Relaxed surfaces of Pr2Co2Al (C2/c)

Miller indices refer to the conventional cell with roughly a = 9.6 Å, b = 5.6 Å, c = 7.8 Å, beta = 103.9°. A slab's termination, or an adsorbate's site, needn't be the most stable one. Unless it was free, the lattice is the bulk crystal's, which may come from another functional.

A (11-1) slab with H added as an adsorbate (8 Al, 16 Co, 1 H and 16 Pr atoms, net moment 0.1 μB), relaxed in RPBE with the first 20 atoms held:
41
Lattice="9.6718 0 0 -4.4444 9.9949 0 0 0 23.1187" pbc="T T F"
Pr 5.751 2.501 6.572
Pr -1.307 7.499 6.572
Al 2.953 4.018 6.829
Al 5.567 9.015 6.829
Pr 0.466 2.103 7.325
Pr 3.08 7.101 7.325
Co 7.931 0.353 7.44
Co 0.873 5.35 7.44
Co 3.468 1.93 8.039
Co 4.957 4.873 8
Co 6.082 6.928 8.039
Co -2.101 9.871 8
Pr -1.768 4.63 8.724
Pr 0.846 9.628 8.724
Co 7.46 1.814 9.153
Co 0.402 6.811 9.153
Al 5.203 2.942 9.654
Al -1.855 7.939 9.654
Pr 2.134 4.427 9.824
Pr 4.748 9.424 9.824
Pr 2.585 1.048 10.788
Pr 5.199 6.042 10.792
Al -0.483 2.525 10.97
Al 2.136 7.529 10.968
Co 6.926 3.653 11.464
Co -0.124 8.656 11.473
Pr 6.495 0.844 11.9
Pr -0.56 5.832 11.862
Co 1.258 3.527 12.579
Co 2.392 5.587 12.618
Co 3.844 8.508 12.636
Co -0.232 0.63 12.671
Co 3.855 0.123 13.178
Co 6.485 5.123 13.177
Pr 4.285 3.347 13.294
Pr -2.761 8.343 13.294
H 3.76 9.904 13.59
Al 1.796 1.448 13.792
Al 4.401 6.42 13.794
Pr -0.997 3.012 14.06
Pr 1.565 7.927 14.05

A (11-1) slab with H added as an adsorbate (8 Al, 16 Co, 1 H and 16 Pr atoms, net moment 0.3 μB), relaxed in RPBE with the first 20 atoms held:
41
Lattice="9.6718 0 0 -4.4444 9.9949 0 0 0 23.1187" pbc="T T F"
Pr 5.751 2.501 6.572
Pr -1.307 7.499 6.572
Al 2.953 4.018 6.829
Al 5.567 9.015 6.829
Pr 0.466 2.103 7.325
Pr 3.08 7.101 7.325
Co 7.931 0.353 7.44
Co 0.873 5.35 7.44
Co 3.468 1.93 8.039
Co 4.957 4.873 8
Co 6.082 6.928 8.039
Co -2.101 9.871 8
Pr -1.768 4.63 8.724
Pr 0.846 9.628 8.724
Co 7.46 1.814 9.153
Co 0.402 6.811 9.153
Al 5.203 2.942 9.654
Al -1.855 7.939 9.654
Pr 2.134 4.427 9.824
Pr 4.748 9.424 9.824
Pr 2.59 1.036 10.782
Pr 5.191 6.034 10.799
Al -0.479 2.528 10.965
Al 2.121 7.528 10.979
Co 6.93 3.657 11.477
Co -0.168 8.665 11.472
Pr 6.509 0.843 11.921
Pr -0.563 5.853 11.904
Co -0.224 0.593 12.617
Co 1.265 3.525 12.56
Co 2.351 5.591 12.621
Co 3.859 8.546 12.58
Co 3.96 0.186 13.219
Co 6.452 5.123 13.181
Pr 4.301 3.315 13.336
Pr -2.812 8.358 13.291
Al 1.795 1.432 13.761
Al 4.35 6.441 13.787
Pr -0.973 2.995 14.049
H 5.205 0.866 14.093
Pr 1.577 8.044 14.066

A (11-1) slab with N added as an adsorbate (8 Al, 16 Co, 1 N and 16 Pr atoms, net moment 0.6 μB), relaxed in RPBE with the first 20 atoms held:
41
Lattice="9.6718 0 0 -4.4444 9.9949 0 0 0 23.1187" pbc="T T F"
Pr 5.751 2.501 6.572
Pr -1.307 7.499 6.572
Al 2.953 4.018 6.829
Al 5.567 9.015 6.829
Pr 0.466 2.103 7.325
Pr 3.08 7.101 7.325
Co 7.931 0.353 7.44
Co 0.873 5.35 7.44
Co 3.468 1.93 8.039
Co 4.957 4.873 8
Co 6.082 6.928 8.039
Co -2.101 9.871 8
Pr -1.768 4.63 8.724
Pr 0.846 9.628 8.724
Co 7.46 1.814 9.153
Co 0.402 6.811 9.153
Al 5.203 2.942 9.654
Al -1.855 7.939 9.654
Pr 2.134 4.427 9.824
Pr 4.748 9.424 9.824
Pr 2.593 1.031 10.789
Pr 5.241 5.999 10.825
Al -0.488 2.5 10.962
Al 2.117 7.52 10.97
Co 6.974 3.609 11.375
Co -0.142 8.623 11.474
Pr -0.654 5.815 11.898
Pr 6.468 0.862 12.063
Co 1.216 3.522 12.515
Co 9.399 0.553 12.618
Co 2.354 5.589 12.592
Co 3.838 8.523 12.594
Co 3.808 0.066 13.191
N 6.582 3.287 13.175
Pr 4.146 3.292 13.334
Co 6.422 5.15 13.273
Pr -2.835 8.326 13.328
Al 1.719 1.389 13.765
Al 4.372 6.418 13.779
Pr 1.533 7.866 14.052
Pr -1.008 2.941 14.179

A (11-1) slab (8 Al, 16 Co and 16 Pr atoms), relaxed in RPBE with the first 20 atoms held:
40
Lattice="9.6718 0 0 -4.4444 9.9949 0 0 0 23.1187" pbc="T T F"
Pr 5.751 2.501 6.572
Pr -1.307 7.499 6.572
Al 2.953 4.018 6.829
Al 5.567 9.015 6.829
Pr 0.466 2.103 7.325
Pr 3.08 7.101 7.325
Co 7.931 0.353 7.44
Co 0.873 5.35 7.44
Co 3.468 1.93 8.039
Co 4.957 4.873 8
Co 6.082 6.928 8.039
Co -2.101 9.871 8
Pr -1.768 4.63 8.724
Pr 0.846 9.628 8.724
Co 7.46 1.814 9.153
Co 0.402 6.811 9.153
Al 5.203 2.942 9.654
Al -1.855 7.939 9.654
Pr 2.134 4.427 9.824
Pr 4.748 9.424 9.824
Pr 2.585 1.043 10.793
Pr 5.199 6.041 10.793
Al -0.483 2.527 10.967
Al 2.131 7.524 10.967
Co 6.932 3.654 11.467
Co -0.127 8.651 11.468
Pr 6.488 0.838 11.897
Pr -0.57 5.836 11.897
Co -0.241 0.595 12.622
Co 1.247 3.539 12.582
Co 2.372 5.593 12.622
Co 3.861 8.536 12.582
Co 3.841 0.119 13.176
Co 6.454 5.116 13.176
Pr 4.25 3.365 13.295
Pr -2.808 8.363 13.295
Al 1.763 1.452 13.79
Al 4.377 6.449 13.789
Pr -1.033 2.966 14.05
Pr 1.581 7.964 14.05
